Relaxed structures: amorphous Ti78Zr22 oxide

A learned potential made each cell by melting and quenching, and DFT then relaxed it at 0 K.

A cell of the glass, with its volume free (O66Ti26Zr7), relaxed in r2SCAN+rVV10:
99
Lattice="10.4558 0 0 0 10.4558 0 0 0 10.4558" pbc="T T T"
O 6.083 1.045 0.153
Ti 2.32 3.214 0.245
O 6.485 6.898 0.207
Ti 7.181 5.038 0.251
Ti 0.656 8.113 0.303
O 2.468 8.096 0.402
Ti 0.037 0.799 0.492
Zr 4.449 6.863 0.46
O 3.761 0.235 0.669
Ti 5.344 2.857 0.657
O 5.41 4.774 0.78
O 7.186 9.321 0.933
O 9.986 9.579 1.186
O 8.495 5.147 1.439
O 9.558 2.028 1.575
O 4.682 8.493 1.648
O 3.651 3.227 1.731
O 1.282 3.956 1.683
O 0.089 7.044 1.8
O 3.202 6.031 1.852
Zr 5.53 10.338 1.903
O 1.313 1.038 2.007
Ti 8.54 9.223 2.335
O 5.787 2.152 2.37
Ti 0.309 2.634 2.71
Ti 9.403 6.072 2.743
Ti 2.624 4.758 2.881
O 8.034 7.485 2.867
O 7.704 0.194 3.081
O 2.468 8.979 3.177
O 3.899 0.744 3.312
O 5.357 6.641 3.34
Ti 2.147 0.172 3.533
Ti 4.376 2.509 3.504
O 9.99 4.249 3.545
Ti 4.217 8.133 3.53
O 5.487 9.279 3.826
O 2.235 2.757 3.905
O 9.655 9.406 3.896
O 4.162 4.419 4.098
O 7.633 5.229 4.171
O 1.815 5.7 4.204
O 10.355 1.633 4.293
Ti 6.825 6.816 4.272
Ti 8.871 0.542 4.688
O 9.823 6.556 4.654
O 8.083 2.766 5.108
Ti 9.078 4.339 5.13
O 5.243 2.527 5.189
O 3.581 7.66 5.299
O 1.98 0.34 5.429
O 7.652 8.163 5.507
Ti 9.643 8.18 5.454
O 1.078 8.403 5.549
Ti 1.939 6.775 5.636
O 7.22 0.493 5.796
Zr 1.453 2.312 5.763
Ti 4.512 4.448 5.909
O 5.665 6.209 5.97
O 9.634 10.239 6.182
Ti 6.758 2.229 6.282
O 10.34 3.499 6.342
O 8.529 5.526 6.644
O 3.298 5.593 6.706
O 5.243 9.382 6.662
O 3.226 2.939 6.777
Ti 6.96 9.341 6.833
O 5.973 4.023 7.076
O 0.945 5.926 7.102
Zr 4.459 7.658 7.313
O 9.845 8.111 7.338
Zr 1.077 9.714 7.255
Ti 6.896 5.633 7.351
O 0.833 1.341 7.475
O 2.468 8.026 7.735
O 8.023 2.397 7.766
O 5.71 1.474 7.864
O 6.654 7.551 7.934
Ti 3.95 1.787 8.073
O 3.079 0.222 8.218
Zr 9.973 2.633 8.364
Zr 9.654 6.282 8.406
Ti 2.252 6.001 8.463
O 7.367 9.942 8.61
O 4.097 6.268 8.937
O 10.074 4.418 9.027
O 7.709 5.473 8.981
Ti 7.253 1.338 9.243
O 4.677 8.65 9.408
O 0.856 6.752 9.52
O 2.273 4.547 9.571
O 1.002 9.722 9.574
O 9.097 1.174 9.69
O 3.984 2.609 9.727
Ti 7.296 8.338 9.784
O 8.977 7.753 9.854
Ti 3.182 9.612 9.88
O 1.074 2.097 9.97
O 6.999 3.208 10.18

A cell of the glass, with its volume free (O68Ti26Zr8), relaxed in r2SCAN+rVV10:
102
Lattice="10.6325 0 0 0 10.6325 0 0 0 10.6325" pbc="T T T"
O 1.978 8.861 0.237
O 9.89 10.267 0.176
O 10.265 4.229 0.54
O 4.899 3.075 0.62
Ti 0.249 8.761 0.675
Ti 5.987 10.058 0.807
O 5.678 5.857 0.869
O 4.469 0.327 1.162
Ti 3.506 1.899 1.22
O 0.256 1.833 1.345
Ti 3.845 5.034 1.31
O 6.909 8.34 1.497
O 2.542 3.579 1.649
Zr 6.8 4.203 1.63
O 0.025 7.178 1.625
Ti 0.703 3.65 1.856
O 2.786 6.221 2.003
O 8.275 5.474 2.134
O 3.86 8.782 2.379
O 0.658 9.502 2.54
O 2.442 0.892 2.635
O 7.198 2.56 2.685
O 6.439 10.487 2.688
O 5.15 4.488 2.913
Ti 9.633 6.34 2.913
O 9.285 0.379 2.967
Ti 0.664 0.875 2.99
Zr 2.264 7.893 2.998
O 4.58 1.939 3.187
O 0.277 4.964 3.168
O 8.774 8.051 3.315
Ti 6.99 8.569 3.345
Zr 4.149 10.51 3.365
Ti 7.788 1.158 3.632
O 0.539 2.667 3.565
Ti 9.899 9.392 4.078
Ti 5.181 3.254 4.251
O 6.565 6.861 4.255
O 0.454 7.637 4.291
O 3.421 6.804 4.548
O 5.474 9.067 4.455
O 2.63 9.465 4.518
Ti 10.186 3.818 4.691
O 7.765 9.947 4.685
O 0.332 0.272 4.778
O 8.803 2.641 4.758
O 9.178 5.57 4.823
O 3.605 3.795 4.992
O 6.592 1.531 5.22
Ti 5.106 7.357 5.352
O 4.4 0.408 5.507
O 6.612 4.061 5.503
Ti 3.086 5.343 5.739
Ti 6.189 10.403 5.743
O 9.807 9.031 5.838
Zr 7.625 5.828 6.093
O 1.281 5.859 6.119
Ti 0.278 7.393 6.131
O 0.351 3.342 6.197
Ti 3.019 9.949 6.206
Ti 7.737 2.728 6.503
O 4.63 5.937 6.551
O 4.322 8.633 6.55
O 6.587 7.515 6.694
O 2.049 0.799 6.796
Zr 0.001 0.045 6.851
O 8.969 1.221 6.946
O 1.396 8.693 6.989
O 9.296 6.93 7.161
O 8.306 4.275 7.396
O 6.428 10.212 7.519
O 2.881 4.564 7.571
Ti 1.132 3.995 7.721
O 6.924 2.083 8.07
O 9.328 9.621 8.136
Zr 5.32 8.578 8.345
O 3.4 9.913 8.456
O 5.397 4.21 8.595
O 0.05 5.034 8.613
Ti 4.123 5.564 8.634
Ti 2.656 1.118 8.663
O 1.237 2.491 8.727
O 3.212 7.36 8.662
Ti 9.048 7.856 8.749
Zr 8.017 0.397 8.798
O 4.289 1.792 8.808
O 0.957 10.571 8.871
O 5.686 6.683 9.015
Ti 2.024 8.657 8.998
O 7.444 8.676 9.381
O 9.359 1.962 9.511
Ti 5.747 2.746 9.452
O 0.097 7.935 9.518
Zr 9.058 4.376 9.585
O 8.279 6.334 9.886
Ti 0.199 1.15 10.213
O 3.374 5.159 10.198
O 6.718 0.672 10.359
O 7.329 3.609 10.418
O 5.202 8.727 10.391
O 2.324 1.299 10.571
Ti 6.603 7.167 10.584

A cell of the glass, with its volume free (O66Ti26Zr7), relaxed in r2SCAN+rVV10:
99
Lattice="10.3987 0 0 0 10.3987 0 0 0 10.3987" pbc="T T T"
Ti 3.64 0.298 0.13
Ti 2.059 2.811 0.1
O 7.374 7.991 0.1
O 2.652 9.118 0.16
O 1.68 6.459 0.427
Ti 5.177 3.817 0.477
O 8.388 1.948 0.573
Zr 0.294 8.263 0.937
O 5.247 10.315 0.928
O 9.519 6.425 0.984
Ti 6.748 1.185 1.131
O 3.409 3.881 1.061
O 6.261 5.995 1.267
O 2.603 1.339 1.382
Ti 9.707 2.953 1.363
O 0.915 4.216 1.352
Ti 7.938 7.162 1.592
O 5.991 2.878 1.908
O 3.554 7.084 1.864
Ti 2.107 5.493 2.042
O 9.091 8.576 2.229
O 1.269 9.516 2.391
O 0.075 1.718 2.496
O 7.408 0.392 2.573
O 8.752 3.9 2.569
O 1.13 6.993 2.747
Ti 1.576 0.885 3.015
O 6.934 7.764 3.123
Zr 5.258 6.586 3.153
Ti 2.657 8.424 3.276
O 3.42 5.168 3.39
O 6.442 4.888 3.663
Ti 5.643 2.978 3.816
O 4.46 8.412 3.765
O 5.127 1.303 3.949
O 9.034 6.168 3.913
Zr 8.03 9.408 3.893
O 2.955 10.22 3.912
Ti 8.194 4.513 4.1
O 2.278 2.581 4.278
Ti 0.146 6.993 4.466
O 7.259 2.737 4.565
O 1.051 5.149 4.598
O 2.084 7.71 4.843
O 0.8 0.637 4.898
Ti 2.704 4.27 4.904
O 9.754 8.705 4.911
Zr 4.59 10.169 5.089
O 4.566 3.722 5.228
O 5.348 6.402 5.277
O 6.449 9.247 5.253
O 8.574 0.588 5.518
O 9.268 3.736 5.59
Ti 1.732 1.719 6.058
O 7.763 7.014 6.188
Ti 7.787 2.039 6.251
Ti 0.177 4.683 6.339
Ti 10.291 10.045 6.301
O 0.089 6.634 6.358
Ti 6.143 7.724 6.403
O 3.411 1.063 6.468
O 1.638 3.528 6.548
Ti 5.428 4.919 6.505
O 3.006 5.676 6.485
O 4.16 8.615 6.536
O 6.15 1.338 6.714
Ti 2.594 7.747 6.713
O 7.005 4.175 6.871
O 1.326 9.015 6.917
O 0.446 1.161 7.348
Zr 9 7.516 7.738
O 4.365 3.816 7.833
O 5.427 6.299 7.777
O 9.211 9.562 7.78
Zr 4.665 1.775 8.001
O 8.413 2.4 8.048
O 9.862 4.93 8.046
O 6.822 8.532 8.016
Ti 3.205 5.21 8.353
O 2.735 7.081 8.532
Ti 8.112 4.209 8.662
O 7.848 6.168 8.791
O 4.667 10.303 8.859
O 1.802 4.407 9.225
O 10.372 7.229 9.243
Zr 9.42 0.845 9.254
O 2.896 1.717 9.287
Ti 6.205 9.353 9.494
O 6.524 4.394 9.645
Ti 6.2 6.38 9.673
O 7.387 0.264 9.801
Ti 0.142 5.491 9.911
O 4.299 5.558 9.922
O 5.282 2.219 10.026
O 5.029 7.903 9.962
O 0.391 2.154 10.194
O 9.175 4.217 10.22
Ti 3.333 7.406 10.317
O 10.173 9.84 10.336

A cell of the glass, with its volume free (O66Ti26Zr7), relaxed in r2SCAN+rVV10:
99
Lattice="10.4051 0 0 0 10.4051 0 0 0 10.4051" pbc="T T T"
O 2.965 1.103 0.469
Ti 1.268 4.396 0.462
O 3.01 4.813 0.468
O 3.1 8.008 0.48
O 6.197 8.589 0.485
Ti 9.088 8.453 0.645
Ti 7.1 0.1 0.676
O 8.023 1.818 0.906
O 0.405 8.378 0.901
O 9.821 3.625 1.112
Ti 7.909 3.634 1.209
O 0.343 0.866 1.379
O 5.599 0.956 1.369
Ti 4.698 4.673 1.453
Ti 4.79 7.739 1.474
O 8.346 7.034 1.557
Ti 2.019 0.963 2.001
O 0.848 5.815 2.048
Ti 1.636 7.521 2.005
O 8.183 9.586 1.963
O 6.178 3.46 2.072
O 5.778 6.173 2.212
O 1.492 3.356 2.371
O 2.242 9.67 2.587
O 8.356 4.727 2.746
O 3.346 7.05 2.754
O 3.897 4.193 2.949
Ti 10.298 4.38 2.987
Ti 7.488 6.371 2.98
O 5.184 8.676 3.006
O 3.839 1.623 3.147
Ti 5.612 1.975 3.094
O 0.815 7.962 3.626
O 6.894 0.848 3.667
O 1.483 1.462 3.91
Ti 2.684 3.042 3.905
Ti 8.073 9.867 3.883
O 7.956 7.888 3.993
O 9.762 0.088 4.226
Ti 4.057 7.988 4.311
O 9.739 3.217 4.353
O 10.001 5.644 4.49
Zr 1.432 9.902 4.5
O 6.764 5.914 4.859
O 5.63 2.938 4.953
O 1.971 4.354 4.956
O 3.393 9.448 5.143
O 2.555 6.893 5.337
Ti 0.66 7.045 5.266
Ti 9.957 1.685 5.378
O 7.613 9.5 5.642
O 3.163 2.234 5.78
Ti 6.139 4.507 5.814
O 5.231 7.827 5.758
Ti 7.407 7.631 5.881
O 0.64 8.668 5.99
Ti 9.676 4.594 6.11
O 8.428 1.424 6.152
O 1.016 0.694 6.328
O 7.909 4.038 6.317
O 4.458 5.104 6.295
Ti 2.633 5.292 6.397
O 8.914 6.88 6.512
O 5.521 0.33 6.648
Ti 4.742 2.005 6.551
O 0.218 3.084 6.68
O 0.748 5.82 6.836
Ti 4.587 9.129 6.968
Zr 7.644 0.159 7.604
O 5.789 3.257 7.611
O 6.855 8.537 7.617
O 9.349 9.61 7.639
Zr 1.778 2.199 7.744
O 2.814 9.322 7.673
Ti 0.678 9.639 7.685
O 2.777 3.997 7.844
O 6.355 5.695 7.955
O 9.261 4.816 8.116
O 3.734 1.547 8.158
O 3.131 6.378 8.183
Ti 7.725 3.804 8.304
Ti 10.077 6.5 8.515
O 8.39 2.166 8.622
O 0.929 8.003 8.627
Zr 4.514 4.868 8.692
O 4.715 8.345 8.658
O 0.819 0.683 8.868
Ti 2.846 7.934 9.011
Zr 6.553 7.319 9.216
O 6.293 0.465 9.322
O 8.66 7.373 9.425
O 1.011 3.016 9.615
O 0.591 5.751 9.826
Zr 4.644 1.517 9.992
O 8.676 10.103 9.995
O 7.477 4.416 10.079
Zr 9.899 1.631 10.223
O 4.909 3.469 10.217
O 5.086 6.179 10.272

A cell of the glass, with its volume free (O68Ti26Zr8), relaxed in r2SCAN+rVV10:
102
Lattice="10.5924 0 0 0 10.5924 0 0 0 10.5924" pbc="T T T"
Ti 6.971 7.016 0.121
O 9.711 1.17 0.366
O 2.983 9.914 0.384
O 2.906 4.194 0.73
Zr 9.078 9.738 0.733
O 6.691 5.275 0.793
O 0.511 5.828 0.78
Ti 0.811 7.708 0.833
O 6.611 2.797 0.972
Zr 3.965 8.121 0.98
Zr 4.873 4.185 1.435
O 7.327 8.237 1.365
Ti 1.22 4.147 1.503
O 9.987 3.56 1.583
Zr 3.059 0.956 1.71
O 1.365 2.11 1.671
Ti 8.162 4.058 1.792
O 4.375 6.147 1.8
O 5.158 10.417 1.927
O 9.944 8.106 1.965
Ti 6.375 1.269 2.115
O 2.101 7.941 2.122
O 4.47 2.282 2.266
O 7.631 10.519 2.338
Ti 10.174 1.785 2.415
O 10.227 10.51 2.461
O 8.841 5.622 2.602
O 8.305 2.391 2.902
O 4.433 8.24 3.078
O 1.503 4.46 3.22
Zr 6.428 8.973 3.181
O 6.877 4.344 3.34
O 2.53 10.254 3.326
O 4.384 4.351 3.549
O 6.377 6.856 3.524
Ti 9.966 9.02 3.62
Ti 4.653 6.219 3.665
O 6.078 1.667 3.917
Ti 2.563 8.317 3.94
O 0.128 2.219 4.061
Ti 7.87 5.91 4.085
O 8.371 8.144 4.072
O 2.696 2.068 4.152
Ti 4.437 2.718 4.42
O 0.81 8.306 4.395
O 3.06 6.585 4.531
Ti 7.406 2.892 4.643
Ti 1.345 3.51 4.808
O 9.285 10.264 4.97
Ti 2.669 0.339 5.065
O 8.398 4.422 5.247
O 6.17 9.247 5.174
O 3.383 9.206 5.48
O 0.291 4.902 5.627
O 3.005 3.988 5.677
O 5.133 5.734 5.695
O 4.244 1.053 5.823
O 5.817 3.064 5.832
O 8.562 2.074 5.858
O 7.525 6.715 5.944
O 1.171 0.157 5.996
Zr 8.05 8.842 6.144
Ti 10.064 0.779 6.225
Ti 3.364 5.666 6.33
O 0.489 2.592 6.444
Ti 9.594 3.641 6.543
O 9.765 7.79 6.527
O 1.926 6.895 6.65
Ti 0.152 6.419 6.894
Zr 4.842 9.368 6.983
O 6.546 0.308 7.143
Ti 6.177 6.517 7.131
Ti 5.209 1.867 7.295
O 4.323 7.253 7.431
O 9.106 10.308 7.437
O 6.577 8.312 7.607
O 9.565 5.021 7.76
O 3.805 2.758 7.983
O 4.442 0.315 8.328
O 9.321 2.16 8.276
O 3.009 5.223 8.268
O 2.82 9.081 8.299
Ti 7.831 0.779 8.398
O 6.68 5.346 8.461
Ti 2.557 7.298 8.498
O 6.638 2.406 8.564
O 0.654 6.715 8.724
O 1.168 0.849 8.867
Ti 2.836 0.192 9.309
Ti 3.09 3.709 9.38
Ti 0.009 2.006 9.598
Ti 6.74 3.931 9.611
O 0.919 3.646 9.733
Zr 9.93 5.424 9.733
O 7.734 10.36 9.836
O 8.627 6.926 9.948
O 4.885 4.038 9.961
O 5.346 7.676 10.2
O 3.218 1.734 10.339
O 8.503 4.034 10.283
O 2.551 7.298 10.347
O 0.149 9.062 10.415

A cell of the glass, with its volume free (O66Ti26Zr7), relaxed in r2SCAN+rVV10:
99
Lattice="10.3732 0 0 0 10.3732 0 0 0 10.3732" pbc="T T T"
Ti 10.019 0.969 0.335
O 4.279 5.497 0.349
O 8.241 7.435 0.263
O 6.863 9.942 0.502
O 3.062 1.666 0.627
O 7.961 5.019 0.589
Zr 6.298 6.304 0.581
Ti 2.912 10.281 0.577
O 0.546 2.649 0.657
O 0.437 7.567 0.73
Zr 2.247 6.212 0.762
O 0.996 10.201 0.839
O 3.244 8.201 0.904
O 5.855 1.676 1.197
O 0.351 5.274 1.233
Zr 4.124 3.27 1.288
O 8.581 1.308 1.36
Ti 9.36 6.499 1.479
Ti 7.68 3.14 1.551
O 2.475 4.315 1.853
O 6.012 4.152 2.046
O 5.341 7.147 2.16
Ti 6.94 0.343 2.28
Ti 0.678 3.65 2.367
O 9.148 3.621 2.441
O 3.205 10.136 2.512
Ti 3.941 8.36 2.616
O 7.802 6.649 2.717
O 2.524 6.94 2.853
O 1.305 2.069 3.011
O 8.286 9.515 2.994
O 10.157 7.274 3.15
O 5.624 9.724 3.13
O 4.181 2.379 3.161
O 7.05 1.985 3.295
Ti 2.643 1.132 3.736
Ti 5.726 3.148 3.86
Zr 6.093 6.327 3.923
O 0.85 4.735 4.028
Ti 8.587 8.105 3.978
O 4.574 4.925 4.114
Ti 1.252 6.561 4.065
O 7.202 4.439 4.369
O 4.403 7.901 4.455
O 1.529 10.321 4.558
O 6.905 7.931 4.91
Ti 5.368 9.446 5.045
O 4.171 0.511 5.118
O 2.412 2.701 5.279
O 8.985 6.197 5.255
O 1.152 7.625 5.518
O 6.922 0.108 5.572
O 5.221 3.03 5.627
O 9.738 3.515 5.68
O 9.321 8.763 5.657
Ti 1.277 4.03 5.815
Ti 8.194 4.62 5.845
O 2.53 5.494 5.768
Ti 4.334 4.801 5.949
O 5.965 5.707 6.077
Zr 1.037 9.623 6.268
Ti 3.813 1.894 6.488
O 9.676 0.643 6.618
Ti 8.068 9.947 6.75
Ti 9.491 7.021 6.874
O 2.74 8.553 7.019
O 5.217 8.849 7.022
O 2.486 0.67 7.107
O 0.496 5.769 7.12
Ti 9.603 2.348 7.252
Ti 2.118 6.836 7.345
O 7.953 3.253 7.378
O 3.71 3.634 7.383
O 0.985 3.099 7.484
O 8.136 5.806 7.535
Zr 6.122 7.081 7.607
O 4.887 1.116 7.733
O 4.039 6.145 7.661
O 7.924 8.236 7.705
O 0.239 8.265 7.868
Ti 3.769 9.865 8.017
O 7.392 0.212 8.405
O 10.008 1.797 8.995
Ti 4.167 4.628 8.961
O 6.159 5.264 8.985
Ti 7.912 4.377 9.054
O 9.746 4.53 9.172
O 1.981 7.017 9.19
O 2.191 9.717 9.194
Ti 0.769 3.485 9.383
O 6.038 7.766 9.53
Zr 5.994 1.252 9.579
O 2.341 4.468 9.56
Ti 7.706 8.947 9.644
O 4.831 3.075 9.655
Ti 0.745 8.667 9.698
O 4.491 10.133 9.743
O 9.457 9.644 9.768
O 7.496 2.815 9.927
